Relaxed crystal structures

ScZr11 (P6/mmm), relaxed in r2SCAN:
{"group": "P6/mmm", "cell": {"a": 10.136, "c": 3.154}, "sites": [["Sc", "1a", 0, 0, 0], ["Zr", "2c", "1/3", "2/3", 0], ["Zr", "3f", 0.5, 0, 0], ["Zr", "6m", 0.1723, 0.3446, 0.5]]}
